Relaxed structures from a DFT study of P on Ga's site at the As core of the 90° Shockley partial in GaAs (F-43m)

They can include metastable forms and reference structures, such as a clean host or a free molecule. Learned potentials proposed many of the starting structures, and made any amorphous part.

The defect in the dipole's cell (As288Ga287P, charge -3, net moment 1 μB), relaxed in r2SCAN:
576
Lattice="19.6274 -19.6999 0.0151 21.968 19.6999 -0.0305 0 0 16.0337" pbc="T T T"
Ga 22.734 -15.996 0.044
As 15.677 -13.54 0.042
As 22.628 -13.54 0.028
Ga 17.995 -12.717 0.038
Ga 24.907 -12.678 0.01
As 10.981 -10.294 0.045
As 17.963 -10.256 0.025
As 24.871 -10.239 0.001
Ga 13.306 -9.437 0.02
Ga 20.281 -9.437 0.015
As 20.31 -6.98 0.009
Ga 8.595 -6.126 0.033
Ga 15.692 -6.147 0.011
As 8.505 -3.667 0.038
As 15.819 -3.689 0.001
As 36.187 -3.735 0.011
Ga 18.177 -2.869 -0.001
As 18.52 -0.424 -0.005
As 35.448 2.795 0.022
As 7.638 2.879 0
As 14.364 3.005 -0.01
Ga 30.577 3.552 0.001
Ga 37.741 3.699 0.033
Ga 16.646 3.76 -0.008
As 30.601 6.059 0.002
As 16.713 6.195 -0.011
As 23.585 6.159 -0.012
Ga 32.944 6.896 0.028
Ga 19.006 7.007 -0.012
Ga 25.921 6.966 -0.01
As 25.948 9.431 -0.002
As 19.019 9.456 -0.008
Ga 14.431 10.223 -0.007
Ga 28.276 10.249 0.006
Ga 21.319 10.274 -0.002
As 14.396 12.653 0.011
As 21.277 12.728 0.009
As 28.247 12.717 0.005
Ga 16.663 13.525 -0.008
Ga 23.582 13.542 0.008
As 23.478 15.996 0.021
Ga 18.821 16.813 0.022
As 20.45 -16.827 0.059
Ga 31.779 -3.053 0.05
Ga 3.815 -2.871 0.051
As 3.485 -0.417 0.139
As 38.164 -0.432 0.086
Ga 35.801 0.322 0.079
Ga 1.153 0.415 0.113
Ga 7.919 0.397 0.08
Ga 13.886 0.624 0.274
As 32.27 -0.692 0.352
Ga 11.647 0.614 1.315
As 12.237 -3.575 1.866
As 28.636 -0.468 1.858
As 34.308 -0.451 1.878
As 10.975 2.937 1.904
Ga 8.708 7.017 1.946
As 19.173 -13.535 2.04
As 26.051 -13.504 1.998
Ga 14.458 -12.782 2.048
Ga 21.477 -12.715 2.029
As 14.458 -10.289 2.033
As 21.435 -10.262 2.017
As 28.305 -10.256 1.979
Ga 30.615 -9.498 1.981
Ga 9.818 -9.41 2.041
Ga 16.789 -9.448 2.032
Ga 23.736 -9.431 2.009
As 30.595 -7.081 1.971
As 16.827 -6.976 2.03
As 23.755 -6.982 1.999
As 9.828 -6.912 2.032
Ga 32.879 -6.281 2.046
Ga 19.162 -6.158 2.016
Ga 26.061 -6.169 1.982
Ga 12.173 -6.059 1.958
As 19.283 -3.697 2.017
As 26.136 -3.72 1.968
Ga 21.62 -2.861 1.994
Ga 28.443 -2.923 1.951
Ga 14.678 -2.811 1.986
Ga 35.001 -2.828 1.964
As 21.912 -0.41 1.998
Ga 17.494 0.413 2.028
Ga 24.257 0.423 1.95
As 31.686 2.699 2.047
As 4.251 2.871 2.033
As 17.718 2.872 1.997
As 24.626 2.868 1.98
Ga 34.154 3.425 2.025
Ga 20.023 3.705 1.996
Ga 27.013 3.652 1.968
Ga 6.502 3.756 1.98
Ga 13.218 3.828 1.968
As 34.112 5.981 2.039
As 27.086 6.13 1.991
As 13.275 6.246 1.991
As 20.128 6.164 1.995
Ga 29.439 6.924 2.007
Ga 15.58 6.997 1.994
Ga 22.442 6.987 1.995
As 15.582 9.43 1.995
As 22.472 9.447 2.002
As 29.463 9.418 2.007
Ga 17.866 10.269 1.997
Ga 24.79 10.267 2.004
As 17.82 12.717 1.997
As 24.762 12.729 2.012
Ga 20.105 13.546 2.014
Ga 27.082 13.561 2.016
As 19.992 16.003 2.027
Ga 22.278 16.818 2.022
As 17 -16.814 2.053
Ga 19.301 -15.987 2.057
As 32.821 -3.868 2.082
As 5.032 -3.676 2.056
Ga 7.351 -2.797 2.088
As 15.206 -0.4 2.062
Ga 30.942 0.302 2.117
Ga 4.68 0.423 2.113
Ga 39.266 0.434 2.059
As 21.963 19.276 2.063
As 7.058 -0.34 2.232
As 11.756 -0.362 3.643
As 29.438 -3.919 3.94
Ga 11.19 -2.752 3.926
Ga 27.641 0.365 3.892
Ga 9.866 3.807 3.935
As 9.853 6.238 3.942
As 22.624 -13.544 4.034
Ga 17.996 -12.735 4.043
Ga 24.913 -12.719 4.017
As 10.982 -10.288 4.039
As 17.963 -10.272 4.031
As 24.864 -10.274 4.009
Ga 27.159 -9.472 3.989
Ga 13.299 -9.404 4.023
Ga 20.281 -9.446 4.021
As 20.314 -6.988 4.014
As 27.148 -7.043 3.986
As 13.317 -6.91 3.998
Ga 29.459 -6.324 3.974
Ga 22.628 -6.154 4.001
Ga 15.671 -6.115 4.032
Ga 8.675 -6.014 4.043
As 22.737 -3.7 3.993
As 36.171 -3.681 3.968
As 15.765 -3.647 4.038
Ga 3.788 -2.88 4.048
Ga 18.147 -2.851 4.021
Ga 25.054 -2.876 3.972
As 25.319 -0.424 3.969
P 35.92 0.325 4.004
Ga 20.836 0.424 4.032
As 28.142 2.806 3.994
As 14.288 2.875 3.957
As 21.15 2.876 4
As 7.584 2.999 4.009
Ga 30.567 3.588 4.036
Ga 16.585 3.69 3.996
Ga 23.49 3.702 3.989
Ga 37.811 3.662 4.042
As 16.685 6.145 3.997
As 30.594 6.081 4.032
As 23.597 6.166 3.996
Ga 32.944 6.907 4.015
Ga 12.144 7.03 3.994
Ga 18.982 6.98 3.999
Ga 25.933 6.98 3.994
As 19.005 9.436 4
As 12.133 9.452 3.988
As 25.971 9.453 4.004
Ga 14.443 10.217 4.003
Ga 21.307 10.26 4.005
Ga 28.305 10.289 4.007
As 14.418 12.641 4.013
As 21.267 12.717 4.012
As 28.309 12.776 4.012
Ga 23.571 13.533 4.014
Ga 16.667 13.557 3.988
As 23.459 15.988 4.022
Ga 18.809 16.829 4.03
As 20.45 -16.821 4.066
Ga 22.741 -15.995 4.053
As 15.675 -13.575 4.052
As 8.703 -3.503 4.052
Ga 31.67 -3.063 4.084
As 3.459 -0.422 4.057
As 18.494 -0.405 4.083
As 38.222 -0.355 4.149
Ga 1.14 0.424 4.061
Ga 14.054 0.399 4.051
As 35.509 2.717 4.072
Ga 8.088 0.612 4.314
As 31.154 -0.653 4.418
Ga 10.322 0.605 5.346
As 28.919 -0.627 5.708
Ga 28.426 -3.019 5.931
As 10.95 2.93 5.916
As 26.051 -13.501 6.035
Ga 21.477 -12.716 6.041
As 21.431 -10.262 6.029
As 28.312 -10.254 5.993
As 14.482 -10.249 6.025
Ga 30.616 -9.465 6.007
Ga 9.821 -9.414 6.042
Ga 16.81 -9.432 6.033
Ga 23.733 -9.436 6.011
As 16.846 -6.97 6.021
As 23.75 -6.988 6.006
As 30.603 -7.043 6.001
As 9.828 -6.917 6.044
Ga 32.904 -6.26 6.021
Ga 19.179 -6.153 6.018
Ga 26.057 -6.19 5.993
Ga 12.17 -6.06 6.022
As 32.86 -3.84 6.038
As 5.005 -3.705 6.041
As 19.305 -3.698 6.01
As 26.117 -3.746 5.979
As 12.223 -3.57 6.019
Ga 21.643 -2.863 6.005
Ga 35.068 -2.867 5.99
Ga 7.31 -2.817 6.035
As 21.968 -0.415 6.015
As 34.831 -0.367 5.976
Ga 24.295 0.427 5.996
As 31.893 2.847 6.039
As 4.244 2.877 6.046
As 17.695 2.87 6.008
As 24.624 2.877 5.997
Ga 13.239 3.727 5.971
Ga 20.014 3.696 6.001
Ga 26.995 3.678 5.982
Ga 6.506 3.759 6.038
As 27.082 6.147 6.003
As 34.168 6.109 6.017
As 13.262 6.175 5.984
As 20.123 6.158 6.002
Ga 8.715 7.011 5.963
Ga 15.561 6.975 6
Ga 22.439 6.98 6
Ga 29.43 6.953 6.022
As 15.576 9.415 6.006
As 22.468 9.439 6.006
As 29.458 9.436 6.018
Ga 17.858 10.273 5.997
Ga 24.787 10.254 6.008
As 17.813 12.727 5.996
As 24.752 12.714 6.014
Ga 20.105 13.549 6.012
Ga 27.069 13.54 6.011
As 19.998 16.008 6.024
Ga 22.289 16.826 6.03
As 17 -16.806 6.109
Ga 19.301 -15.985 6.078
As 19.172 -13.533 6.055
Ga 14.508 -12.722 6.052
Ga 14.632 -2.781 6.066
As 6.766 -0.404 6.115
Ga 4.489 0.413 6.091
Ga 17.311 0.424 6.079
Ga 32.4 0.444 6.147
Ga 34.25 3.627 6.083
As 22.045 19.29 6.062
As 14.919 -0.329 6.206
Ga 39.349 0.456 6.158
As 10.205 -0.389 7.651
Ga 10.813 -2.778 7.928
As 25.504 -0.422 7.926
Ga 27.924 0.376 7.881
Ga 9.879 3.78 7.935
As 22.629 -13.539 8.045
Ga 24.907 -12.679 8.027
As 10.986 -10.277 8.049
As 17.969 -10.249 8.044
As 24.87 -10.241 8.018
Ga 13.312 -9.427 8.033
Ga 20.288 -9.431 8.035
Ga 27.172 -9.443 7.997
As 13.35 -6.95 8.005
As 20.32 -6.973 8.027
As 27.175 -7.009 7.999
Ga 29.477 -6.23 8.003
Ga 8.596 -6.125 8.049
Ga 15.697 -6.142 8.028
Ga 22.639 -6.146 8.016
As 29.49 -3.808 7.969
As 15.824 -3.685 8.019
As 22.762 -3.688 8.01
As 36.191 -3.704 8.015
Ga 31.762 -3.002 8.033
Ga 18.183 -2.866 8.019
Ga 25.091 -2.861 7.995
As 18.529 -0.421 8.018
Ga 20.855 0.423 8.006
As 28.2 2.833 7.955
As 7.638 2.88 8.018
As 21.144 2.876 8.007
As 14.363 3.007 8.008
Ga 30.61 3.604 8.038
Ga 23.485 3.701 8.003
Ga 16.644 3.763 8.011
As 30.609 6.095 8.018
As 9.846 6.213 7.963
As 16.712 6.198 8.008
As 23.587 6.161 8.008
Ga 32.954 6.921 8.034
Ga 12.143 7.001 7.985
Ga 19.003 7.015 8.003
Ga 25.924 6.964 8.013
As 12.134 9.43 7.988
As 25.949 9.43 8.017
As 19.016 9.464 8.003
Ga 14.434 10.227 8.006
Ga 28.277 10.249 8.027
Ga 21.318 10.277 8.009
As 14.403 12.656 8.019
As 21.276 12.731 8.015
As 28.247 12.717 8.023
Ga 16.663 13.548 8
Ga 23.582 13.543 8.021
As 23.479 15.997 8.029
Ga 18.833 16.822 8.035
As 20.452 -16.826 8.084
Ga 22.736 -15.995 8.064
As 15.684 -13.53 8.068
Ga 18.002 -12.71 8.06
As 8.504 -3.666 8.055
Ga 3.817 -2.872 8.062
As 3.498 -0.417 8.143
As 38.197 -0.423 8.095
Ga 1.173 0.418 8.117
Ga 7.918 0.398 8.097
As 35.455 2.815 8.076
Ga 37.751 3.709 8.072
As 32.336 -0.696 8.214
Ga 35.836 0.346 8.151
Ga 13.881 0.627 8.292
Ga 11.643 0.616 9.332
As 12.236 -3.573 9.882
As 28.831 -0.465 9.948
As 10.974 2.938 9.921
As 26.053 -13.501 10.016
Ga 21.478 -12.713 10.047
As 14.467 -10.263 10.048
As 21.44 -10.257 10.036
As 28.31 -10.246 9.998
Ga 30.618 -9.474 10.005
Ga 16.799 -9.432 10.05
Ga 23.742 -9.424 10.027
As 30.605 -7.054 10.002
As 16.836 -6.963 10.047
As 23.767 -6.974 10.019
As 9.828 -6.91 10.047
Ga 26.075 -6.156 10.004
Ga 32.895 -6.245 10.046
Ga 12.174 -6.057 9.975
Ga 19.173 -6.148 10.033
As 32.875 -3.838 10.044
As 19.301 -3.688 10.033
As 26.175 -3.706 10
Ga 21.642 -2.852 10.012
Ga 28.495 -2.909 9.989
Ga 14.677 -2.809 10.002
Ga 35.09 -2.824 10.037
As 21.98 -0.406 10.002
Ga 17.49 0.416 10.043
Ga 24.36 0.413 9.96
As 17.718 2.875 10.014
As 24.649 2.867 9.993
Ga 27.038 3.64 10.001
Ga 20.022 3.711 10.012
Ga 6.502 3.759 9.999
Ga 13.216 3.83 9.985
As 27.098 6.121 10.006
As 34.115 6.053 10.042
As 13.274 6.248 10.009
As 20.126 6.17 10.009
Ga 29.45 6.924 10.04
Ga 8.71 7.025 9.965
Ga 15.577 7.003 10.012
Ga 22.441 6.991 10.012
As 15.58 9.436 10.012
As 29.465 9.418 10.029
As 22.47 9.451 10.016
Ga 17.864 10.275 10.008
Ga 24.788 10.269 10.021
As 17.818 12.721 10.006
As 24.759 12.731 10.029
Ga 20.108 13.539 10.022
Ga 27.079 13.562 10.034
As 20.003 15.986 10.032
Ga 22.282 16.817 10.032
As 16.988 -16.823 10.094
Ga 19.284 -15.989 10.081
As 19.176 -13.533 10.06
Ga 14.469 -12.749 10.07
Ga 9.82 -9.407 10.057
As 5.028 -3.675 10.073
Ga 7.348 -2.798 10.105
As 15.202 -0.399 10.077
As 34.665 -0.434 10.12
Ga 31.206 0.312 10.066
Ga 4.675 0.423 10.133
Ga 39.31 0.417 10.089
As 31.745 2.746 10.05
As 4.251 2.872 10.053
Ga 34.18 3.536 10.075
As 22 19.276 10.055
As 7.054 -0.341 10.249
As 11.751 -0.362 11.659
Ga 11.188 -2.753 11.943
Ga 24.914 -12.713 12.035
As 17.973 -10.255 12.048
As 24.87 -10.266 12.027
Ga 27.165 -9.454 12.007
Ga 13.3 -9.395 12.042
Ga 20.29 -9.435 12.039
As 20.324 -6.979 12.031
As 27.163 -7.023 12.008
As 13.318 -6.904 12.015
Ga 29.465 -6.261 12
Ga 15.673 -6.11 12.048
Ga 22.638 -6.145 12.021
As 29.485 -3.852 11.997
As 22.756 -3.693 12.011
As 36.22 -3.731 12.022
Ga 25.078 -2.865 12.003
Ga 18.15 -2.847 12.032
As 25.402 -0.423 11.989
Ga 27.768 0.331 12.011
Ga 20.853 0.424 12.023
Ga 35.96 0.358 11.98
As 28.168 2.797 12.019
As 14.288 2.874 11.972
As 21.155 2.877 12.008
As 7.583 2.998 12.026
Ga 16.583 3.693 12.011
Ga 23.498 3.698 12.001
Ga 9.865 3.808 11.953
As 16.683 6.148 12.013
As 9.852 6.238 11.959
As 23.6 6.165 12.008
Ga 32.942 6.926 12.039
Ga 12.142 7.032 12.011
Ga 18.98 6.983 12.013
Ga 25.938 6.976 12.008
As 19.002 9.439 12.013
As 12.132 9.455 12.007
As 25.972 9.451 12.018
Ga 14.438 10.229 12.019
Ga 21.305 10.262 12.022
Ga 28.306 10.288 12.028
As 14.415 12.652 12.026
As 21.263 12.716 12.029
As 28.306 12.775 12.03
Ga 16.679 13.532 12.019
Ga 23.566 13.535 12.031
As 23.454 15.989 12.042
Ga 18.854 16.818 12.046
As 20.444 -16.826 12.085
Ga 22.734 -15.996 12.072
As 15.69 -13.539 12.068
As 22.625 -13.543 12.052
Ga 18.003 -12.714 12.061
As 10.982 -10.275 12.058
Ga 8.674 -6.017 12.062
As 15.768 -3.643 12.052
As 8.7 -3.505 12.07
Ga 31.76 -3.05 12.055
Ga 3.782 -2.879 12.067
As 3.454 -0.422 12.079
As 18.505 -0.403 12.085
As 38.287 -0.427 12.115
Ga 1.13 0.415 12.086
Ga 14.05 0.399 12.066
As 35.458 2.816 12.071
Ga 30.593 3.548 12.067
Ga 37.747 3.699 12.056
As 30.608 6.059 12.056
As 31.504 -0.661 12.274
Ga 8.081 0.61 12.334
Ga 10.318 0.603 13.363
As 29.011 -0.515 13.909
As 10.95 2.927 13.932
As 21.434 -10.262 14.045
As 28.31 -10.253 14.009
As 14.479 -10.244 14.044
Ga 30.611 -9.46 14.023
Ga 16.808 -9.429 14.049
Ga 23.735 -9.429 14.028
As 16.844 -6.968 14.037
As 23.757 -6.981 14.025
As 30.599 -7.038 14.016
Ga 32.9 -6.262 14.043
Ga 19.177 -6.153 14.033
Ga 26.064 -6.165 14.011
Ga 12.169 -6.061 14.041
As 19.3 -3.698 14.022
As 26.15 -3.724 14.005
As 12.223 -3.571 14.035
Ga 21.637 -2.864 14.013
Ga 28.439 -2.87 13.964
Ga 35.081 -2.897 14.022
As 21.955 -0.416 14.012
As 34.904 -0.441 14.009
Ga 24.279 0.422 13.98
As 17.696 2.869 14.021
As 24.627 2.872 14.007
Ga 13.239 3.723 13.987
Ga 20.016 3.694 14.011
Ga 27.003 3.677 13.999
As 27.083 6.147 14.017
As 34.153 6.126 14.048
As 13.262 6.171 13.999
As 20.123 6.157 14.015
Ga 29.437 6.94 14.037
Ga 8.713 7.012 13.979
Ga 15.559 6.977 14.016
Ga 22.439 6.979 14.014
As 15.572 9.417 14.022
As 22.466 9.439 14.023
As 29.46 9.427 14.036
Ga 17.861 10.259 14.021
Ga 24.785 10.254 14.023
As 17.82 12.705 14.026
As 24.749 12.714 14.031
Ga 20.107 13.538 14.04
Ga 27.065 13.541 14.028
As 16.973 -16.825 14.101
Ga 19.275 -15.997 14.089
As 19.169 -13.539 14.069
As 26.049 -13.501 14.052
Ga 14.499 -12.717 14.063
Ga 21.473 -12.719 14.057
Ga 9.82 -9.419 14.066
As 9.827 -6.92 14.065
As 32.867 -3.85 14.062
As 5 -3.704 14.06
Ga 7.306 -2.817 14.054
Ga 14.632 -2.781 14.08
As 6.759 -0.405 14.137
Ga 4.479 0.41 14.115
Ga 17.315 0.423 14.085
Ga 39.32 0.422 14.131
As 31.908 2.768 14.073
As 4.242 2.875 14.062
Ga 34.234 3.653 14.057
Ga 6.505 3.758 14.054
As 20.004 15.988 14.056
Ga 22.286 16.824 14.057
As 22.034 19.287 14.098
As 14.922 -0.329 14.218
Ga 32.575 0.357 14.165
As 10.207 -0.39 15.669
Ga 27.724 0.349 15.805
Ga 10.814 -2.779 15.945
Ga 27.174 -9.438 16.013
As 13.346 -6.958 16.024
As 27.178 -7.002 16.014
Ga 22.626 -6.153 16.029
Ga 29.478 -6.212 16.014
As 29.487 -3.784 15.979
As 22.734 -3.699 16.024
Ga 25.052 -2.864 15.995
As 25.356 -0.423 15.976
Ga 20.842 0.423 16.007
As 28.154 2.805 15.985
As 21.14 2.874 16.02
Ga 23.481 3.698 16.011
Ga 9.879 3.777 15.951
As 9.846 6.21 15.978
Ga 12.143 6.994 15.999
As 12.133 9.421 15.998
